Relaxed structures: Ir3Au on amorphous SiO2

The learned potential PET-MAD made the oxide and the electrode by melting and quenching. DFT then relaxed the atoms toward forces of 0.1 eV/Å.

A periodic stack of oxide and electrode (Au21Ir61O68Si34), relaxed in r2SCAN:
184
Lattice="10.5 0 0 0 10.5 0 0 0 25.4739" pbc="T T T"
Si 6.692 5.029 0.238
Si 3.943 6.138 0.343
O 9.088 2.837 0.363
O 5.523 9.91 0.65
O 3.14 4.754 0.687
Si 4.209 0.387 0.782
O 5.465 5.893 0.777
Si 0.449 7.27 0.793
O 9.324 7.341 0.822
O 8.101 10.058 0.759
O 0.814 5.701 0.935
O 1.054 3.003 1.105
O 2.908 9.995 1.124
O 3.442 7.406 1.177
Si 1.725 4.467 1.419
O 7.843 5.093 1.379
Si 10.068 2.5 1.603
Si 8.518 6.453 1.912
Si 2.727 8.62 1.932
O 9.933 0.915 2.05
O 4.345 1.496 1.966
O 1.152 8.19 1.956
Si 8.45 0.197 2.203
O 7.505 1.477 2.498
O 7.356 7.326 2.592
O 9.62 3.435 2.841
O 1.842 4.436 3.039
O 9.682 6.166 2.987
O 5.812 3.32 3.314
Si 4.634 2.139 3.43
O 3.484 8.903 3.363
O 8.145 9.628 3.417
O 3.538 6.374 3.702
Si 6.947 2.217 3.821
Si 7.459 8.206 3.949
O 3.255 2.529 4.183
Si 4.229 7.777 4.277
O 5.702 1.223 4.353
Si 2.034 3.58 4.406
O 5.832 8.089 4.407
Si 9.606 3.436 4.459
Si 9.794 6.384 4.572
O 8.198 2.624 4.788
O 0.616 2.869 4.827
O 0.856 6.793 4.886
O 8.598 7.466 4.919
Si 2.423 6.305 4.957
O 9.482 4.896 5.163
O 2.417 4.761 5.479
O 3.334 7.515 5.699
Au 6.964 10.04 6.188
Au 2.838 0.762 7.435
Au 0.159 0.59 7.537
Au 4.923 6.569 7.534
Au 5.287 3.912 7.707
Au 4.661 9.227 7.707
Au 5.576 1.301 7.83
Au 2.686 3.345 8.164
Ir 7.195 8.404 8.223
Au 1.939 8.758 8.338
Ir 8.095 0.629 8.416
Au 0.021 3.156 8.354
Ir 9.673 8.732 8.377
Ir 7.745 3.204 8.585
Ir 7.097 5.724 8.8
Ir 9.354 5.017 9.791
Ir 1.744 5.07 9.871
Ir 0.437 7.15 9.872
Au 1.539 0.569 10.048
Au 4.096 1.863 10.056
Ir 4.417 4.955 10.118
Ir 5.604 7.397 10.237
Ir 8.322 7.405 10.31
Ir 4.062 9.502 10.298
Ir 6.783 9.803 10.409
Ir 9.349 9.96 10.472
Ir 2.997 7.109 10.629
Au 8.851 2.047 10.653
Ir 6.998 4.161 10.867
Au 0.755 2.928 11.442
Ir 0.15 5.601 11.974
Ir 5.211 0.33 12.136
Ir 2.135 9.34 12.059
Ir 5.106 3.009 12.247
Ir 10.252 8.252 12.153
Au 2.812 4.517 12.384
Ir 5.512 5.661 12.408
Ir 7.024 7.981 12.399
Ir 0.142 0.438 12.504
Ir 2.844 1.402 12.565
Ir 8.129 5.663 12.622
Au 7.909 0.307 12.711
Ir 4.384 8.087 12.666
Au 8.187 2.967 13.122
Ir 1.992 7.042 13.151
Au 0.378 3.782 14.077
Ir 10.088 6.463 14.349
Ir 8.631 8.63 14.312
Ir 6.044 9.551 14.276
Ir 4.936 1.508 14.431
Ir 0.756 9.154 14.429
Ir 5.75 4.082 14.474
Ir 3.346 9.84 14.469
Ir 3.941 6.127 14.567
Ir 1.405 1.261 14.658
Ir 6.631 6.733 14.652
Ir 3.166 3.35 14.752
Ir 9.419 0.629 15.029
Ir 8.252 4.736 15.188
Ir 7.241 2.164 15.584
Ir 1.715 6.994 15.732
Ir 4.83 8.162 16.021
Ir 0.062 5.227 16.549
Ir 7.323 8.877 16.522
Ir 3.175 1.019 16.595
Ir 1.457 2.975 16.615
Ir 5.709 0.406 16.664
Ir 9.495 2.787 16.676
Ir 9.837 8.988 16.656
Ir 4.976 3.051 16.754
Ir 2.905 4.926 16.781
Ir 5.442 5.654 16.864
Ir 2.118 9.171 16.898
Ir 8.062 6.507 17.044
Ir 0.586 0.703 17.205
Ir 8.284 0.53 17.351
Ir 7.306 3.932 17.482
Ir 3.369 7.147 17.862
Au 0.585 7.248 18.321
Ir 5.926 7.788 18.32
Au 4.151 9.785 18.548
Au 9.302 5.066 18.948
O 7.638 0.026 19.461
O 9.541 1.731 19.973
O 1.919 1.875 20.072
Si 6.971 8.922 20.091
O 6.583 7.141 20.207
O 4.558 2.455 20.314
O 7.135 2.578 20.425
Si 8.068 1.249 20.474
O 1.598 5.675 20.609
Si 0.426 1.943 20.745
O 5.695 4.772 20.994
Si 3.195 2.089 21.085
Si 5.79 3.161 21.11
O 8.224 8.721 21.264
O 6.029 9.61 21.328
O 0.287 3.445 21.412
Si 6.487 6.117 21.444
Si 1.543 4.422 21.727
O 0.495 0.712 21.769
O 3.325 7.304 21.812
O 2.807 3.439 21.925
Si 1.827 6.746 21.86
O 8.008 0.689 22.014
O 7.95 5.59 21.953
O 3.471 0.856 22.095
O 0.845 7.984 22.166
Si 7.381 9.69 22.29
O 5.762 7.004 22.606
O 5.637 2.748 22.686
O 1.564 5.514 22.948
Si 4.317 7.564 23.067
Si 0.401 0.486 23.343
O 8.039 2.934 23.443
Si 8.607 5.746 23.435
Si 3.382 0.087 23.515
O 9.246 7.2 23.492
Si 10.478 8.195 23.531
O 4.13 9.136 23.491
O 9.92 9.724 23.629
O 10.493 1.931 23.945
O 9.729 4.638 23.906
O 7.116 9.33 23.855
O 1.816 10.451 23.879
Si 6.564 2.609 23.998
Si 9.405 3.083 24.269
O 3.862 6.584 24.272
O 7.356 5.737 24.438
O 6.649 1.171 24.659
O 3.97 0.981 24.756
O 0.9 7.851 24.824
O 6.156 3.589 25.224
Si 6.853 10.193 25.214

A periodic stack of oxide and electrode (Au21Ir61O68Si34), relaxed in r2SCAN:
184
Lattice="10.5 0 0 0 10.5 0 0 0 27.4659" pbc="T T T"
O 6.549 7.496 0.029
O 5.161 5.185 0.206
Si 3.206 8.288 0.43
Si 4.981 3.659 0.713
O 9.134 3.797 0.798
O 6.476 3.075 0.904
Si 0 4.681 0.883
Si 5.621 6.556 0.945
O 1.348 3.82 1.166
O 6.953 9.877 1.174
O 4.282 7.406 1.258
O 2.653 9.425 1.423
Si 7.928 3.089 1.626
O 2.297 1.503 1.873
O 8.367 1.557 1.85
O 3.963 3.637 1.99
Si 2.425 3.09 2.125
O 10.28 5.737 2.093
O 6.498 6.14 2.246
Si 7.778 0.134 2.327
Si 2.384 0.035 2.542
O 8.995 9.672 2.743
O 7.676 3.864 3.034
O 1.019 10.153 3.296
Si 7.162 5.334 3.485
O 6.797 0.405 3.579
Si 10.069 6.241 3.61
O 3.56 0.108 3.66
O 2.048 3.428 3.66
O 0.001 7.78 3.725
Si 10.211 9.348 3.743
O 8.5 6.085 4.036
O 4.631 7.509 4.207
O 5.968 5.186 4.594
O 0.611 5.46 4.579
O 10.351 1.835 4.768
Si 1.871 4.501 4.844
Si 4.69 6.079 5.043
O 3.282 5.278 5.072
Si 6.567 0.31 5.17
Si 3.692 0.363 5.252
O 9.784 9.798 5.252
O 5.153 1.055 5.519
O 6.345 9.228 5.547
Si 4.978 8.349 5.6
Si 9.492 0.811 5.773
O 2.42 1.177 5.8
O 7.881 0.963 5.902
Si 1.034 2.005 5.94
O 3.764 9.381 5.967
O 1.466 3.561 6.13
O 5.017 6.926 6.446
O 0.011 1.251 7.016
Au 10.03 5.955 7.888
Au 0.357 8.697 8.035
Au 2.913 4.512 8.142
Ir 5.553 4.604 8.55
Au 3.058 8.798 8.573
Ir 8.089 4.459 8.775
Au 8.346 8.005 8.788
Au 5.749 8.902 8.923
Au 7.827 0.178 9.215
Ir 1.551 6.534 9.464
Ir 6.546 2.554 9.64
Ir 4.001 2.454 9.684
Ir 4.166 6.482 9.83
Ir 0.177 0.269 9.88
Ir 9.277 2.459 9.932
Ir 6.741 6.332 10.111
Ir 1.296 2.444 10.388
Ir 10.477 4.69 10.442
Ir 2.777 0.35 10.56
Ir 0.13 8.305 10.678
Ir 5.423 0.462 10.87
Ir 2.624 4.582 10.855
Ir 5.23 4.353 11.131
Ir 2.728 8.276 11.156
Ir 7.942 4.302 11.285
Ir 5.405 8.146 11.54
Ir 9.094 10.097 11.651
Ir 8.126 7.779 11.79
Ir 7.592 1.776 11.907
Ir 1.16 6.321 12.143
Ir 3.383 2.37 12.204
Ir 3.874 6.247 12.554
Au 10.241 3.144 12.766
Ir 6.531 5.959 12.838
Ir 6.827 9.87 12.846
Ir 3.807 10.037 12.84
Au 1.204 0.62 12.921
Ir 9.207 5.75 13.029
Ir 10.284 8.27 13.17
Ir 5.454 1.478 13.443
Ir 2.235 4.303 13.433
Ir 4.852 4.035 13.709
Ir 7.59 3.735 13.829
Ir 2.425 8.098 13.796
Au 9.06 0.794 13.957
Au 5.235 8.047 14.34
Ir 0.696 6.2 14.748
Au 8.004 7.943 14.661
Ir 3.112 2.33 14.915
Ir 3.572 5.955 15.158
Ir 0.625 3.591 15.29
Ir 2.662 10.22 15.252
Ir 6.347 0.011 15.403
Ir 0.238 9.081 15.438
Ir 6.255 5.337 15.476
Ir 6.149 2.618 15.705
Ir 8.852 5.174 15.716
Ir 0.45 1.067 15.942
Ir 8.759 2.515 15.95
Ir 8.693 10.381 16.446
Ir 2.163 7.772 16.475
Ir 4.097 3.983 16.758
Ir 4.276 1.086 16.868
Au 4.713 8.809 16.881
Ir 1.647 5.288 17.045
Ir 10.178 7.09 16.992
Au 7.455 8.047 17.305
Ir 1.954 2.647 17.359
Ir 2.065 0.146 17.725
Ir 10.162 3.789 17.713
Ir 6.73 1.075 17.772
Ir 6.098 5.565 17.941
Ir 7.519 3.486 17.962
Ir 3.739 6.315 17.956
Ir 8.588 5.736 18.354
Au 10.275 9.337 18.608
Au 9.279 1.443 18.803
Au 5.045 2.881 19.042
Au 2.659 8.469 19.186
Au 4.731 10.474 19.327
Au 5.479 7.804 19.41
Au 7.53 9.76 19.539
O 8.849 6.645 20.068
Si 0.439 8.954 20.838
O 0.665 2.181 21.065
O 0.042 4.855 21.141
Si 9.83 6.313 21.284
O 0.562 7.399 21.359
O 1.557 10.07 21.398
O 9.557 9.364 21.666
Si 10.436 3.425 21.854
O 8.891 3.029 22.006
Si 1.276 1.021 22.062
O 6.322 2.841 22.538
O 8.898 6.344 22.63
O 7.977 0.606 22.67
O 2.543 1.782 22.754
Si 7.804 2.184 22.827
O 3.522 7.07 22.789
O 6.366 7.36 22.953
Si 9.324 10.26 22.978
O 0.11 0.736 23.18
O 3.133 4.463 23.241
O 0.683 3.536 23.312
Si 2.229 3.153 23.606
Si 7.598 6.466 23.573
Si 4.889 7.535 23.607
O 6.909 5.068 23.944
Si 6.444 3.552 24.037
Si 3.209 5.919 23.952
O 4.738 9.047 24.136
O 9.132 9.429 24.319
O 7.76 2.635 24.422
O 4.583 6.374 24.764
O 5.151 3.32 24.931
O 1.968 6.03 24.982
O 8.104 7.126 24.964
O 2.578 2.786 25.144
O 4.31 0.805 25.339
Si 9.146 8.273 25.423
Si 4.06 2.357 25.632
O 0.139 7.723 25.599
Si 4.788 9.792 25.563
O 6.298 9.76 26.125
Si 1.117 6.617 26.232
O 3.839 9.029 26.615
O 8.652 8.88 26.842
O 0.24 5.457 26.952
O 4.185 2.671 27.193
Si 7.108 8.999 27.295
O 2.04 7.304 27.37

A periodic stack of oxide and electrode (Au21Ir61O68Si34), relaxed in r2SCAN:
184
Lattice="10.5 0 0 0 10.5 0 0 0 28.129" pbc="T T T"
O 4.657 1.324 0.005
O 7.62 8.23 0.691
Si 8.982 7.351 0.797
O 2.623 0.044 1.032
Si 6.13 8.749 0.977
O 10.003 8.431 1.39
Si 5.224 1.178 1.509
O 5.999 10.264 1.631
O 9.189 6.016 1.719
O 5.598 7.582 1.937
O 5.841 2.626 2.028
O 0.423 0.143 2.152
O 1.353 5.864 2.247
O 3.532 4.217 2.291
Si 1.999 0.482 2.499
O 3.921 1.459 2.568
Si 9.958 9.473 2.605
Si 10.329 5.459 2.748
Si 4.46 3.024 2.878
O 10.305 3.846 2.914
Si 2.718 5.445 3.034
O 8.492 10.069 3.062
O 1.576 1.924 3.213
O 3.765 6.628 3.35
Si 5.28 7.184 3.441
O 2.551 9.873 3.574
Si 0.233 2.595 3.864
O 0.029 8.735 3.924
O 9.355 1.776 4.117
O 6.292 6.12 4.178
O 9.976 6.067 4.199
O 5.464 8.541 4.311
Si 8.388 0.503 4.412
O 4.678 3.336 4.421
O 2.193 5.002 4.476
O 6.833 0.926 4.76
Si 2.822 9.882 5.175
O 3.949 0.585 5.29
O 0.771 3.01 5.354
Si 10.411 9.156 5.481
O 9.116 10.154 5.62
Si 5.513 0.81 5.769
Si 1.667 4.279 5.8
Si 6.63 5.968 5.789
Si 9.825 6.223 5.793
O 3.562 8.624 5.943
Si 5.197 8.559 5.924
O 1.323 9.915 5.862
Si 4.664 3.563 6.033
O 8.235 5.852 6.099
O 5.747 4.726 6.344
O 10.128 7.755 6.257
O 3.109 3.864 6.521
O 0.533 5.295 6.474
O 5.962 7.274 6.528
O 5.354 2.195 6.605
O 5.831 9.916 6.559
Au 10.222 1.931 8.636
Au 0.183 9.748 8.938
Au 0.434 4.713 9.103
Au 5.071 0.455 9.16
Au 2.305 1.069 9.303
Au 7.855 0.427 9.374
Au 5.963 8.448 9.523
Au 5.98 3.05 9.578
Au 5.734 5.74 9.591
Au 2.947 6.257 9.638
Au 2.972 8.971 9.718
Au 3.272 3.616 9.753
Ir 0.489 7.327 10.202
Ir 8.672 8.462 10.332
Ir 8.663 3.315 10.375
Ir 8.903 5.898 10.636
Ir 0.847 2.802 10.982
Au 4.164 1.533 11.418
Ir 9.39 1.068 11.485
Ir 0.333 9.41 11.641
Ir 6.906 4.541 11.836
Ir 6.934 1.887 11.896
Ir 0.549 5.345 11.905
Ir 7.026 7.149 11.867
Ir 4.601 8.186 11.86
Ir 6.874 9.79 11.877
Ir 4.357 5.55 12.005
Ir 2.13 7.432 12.222
Ir 2.866 9.961 12.53
Ir 2.571 3.803 12.576
Ir 0.861 1.063 13.032
Ir 9.766 3.271 12.955
Ir 5.066 3.362 13.274
Ir 8.778 5.635 13.386
Au 8.843 8.51 13.423
Ir 5.569 0.557 13.757
Au 8.579 0.752 14.043
Ir 3.244 1.628 14.045
Ir 6.036 8.532 13.962
Ir 7.48 3.286 14.099
Ir 1.651 5.774 14.119
Ir 3.946 6.98 14.126
Ir 6.222 5.718 14.219
Ir 1.009 9.01 14.153
Ir 1.188 3.219 14.761
Ir 3.619 4.421 15.194
Au 3.632 9.628 15.196
Ir 10.102 7.002 15.291
Ir 1.204 0.7 15.584
Ir 9.3 4.349 15.631
Ir 5.459 2.236 15.74
Ir 7.46 7.627 15.797
Ir 9.616 9.584 15.88
Ir 6.844 10.245 15.915
Ir 2.209 7.49 16.091
Ir 6.756 4.332 16.396
Ir 8.173 2.054 16.486
Ir 1.102 5.155 16.534
Ir 4.922 6.289 16.459
Ir 2.943 2.361 16.639
Ir 0.215 2.638 17.115
Ir 4.653 0.372 17.474
Ir 5.736 8.553 17.602
Ir 9.637 6.353 17.774
Ir 0.514 8.714 17.891
Ir 8.438 8.587 17.998
Ir 3.176 8.782 18.011
Ir 1.858 0.425 18.08
Ir 9.715 0.409 18.112
Ir 7.07 6.315 18.066
Ir 6.161 2.469 18.241
Ir 8.62 4.002 18.198
Ir 4.53 4.397 18.262
Ir 1.822 6.598 18.514
Ir 2.099 4.09 18.606
Ir 4.436 6.742 18.907
Au 6.959 0.059 19.017
Ir 3.705 2.104 19.092
Au 0.808 2.121 19.881
Au 8.537 2.06 19.981
Au 10.419 4.832 19.964
Au 6.748 4.408 20.066
O 8.91 8.507 20.674
O 1.332 7.769 21.294
Si 10.371 8.444 21.518
O 6.91 6.956 21.569
O 4.138 7.518 21.725
O 0.213 10.01 21.73
O 2.537 5.536 21.985
Si 8.065 8.018 22.018
Si 2.567 7.147 22.136
O 5.11 5.087 22.243
Si 5.464 6.691 22.281
O 0.832 1.861 22.655
O 9.535 7.665 22.74
O 3.12 3.201 22.875
Si 3.64 4.721 22.863
Si 0.326 0.379 23.058
O 7.296 8.981 23.101
Si 1.679 2.899 23.567
O 2.362 7.478 23.719
O 5.678 7.114 23.83
O 0.825 4.253 23.892
O 9.492 0.333 24.038
O 1.243 10.137 24.217
O 3.671 5.322 24.382
Si 6.581 8.324 24.425
O 1.962 2.194 24.982
Si 2.871 6.603 25.006
O 9.707 5.946 25.154
O 5.571 9.294 25.239
Si 10.444 10.188 25.244
Si 0.464 4.933 25.342
O 7.705 7.688 25.401
O 1.66 5.921 25.841
O 10.059 8.719 25.767
Si 9.206 7.323 25.881
O 3.692 7.569 25.998
Si 1.079 2.191 26.338
O 0.125 0.851 26.374
O 0.308 3.642 26.37
Si 4.452 8.947 26.384
O 3.368 10.145 26.614
O 9.288 6.892 27.427
O 2.176 1.974 27.497
Si 3.169 0.732 27.812
O 5.253 8.733 27.764
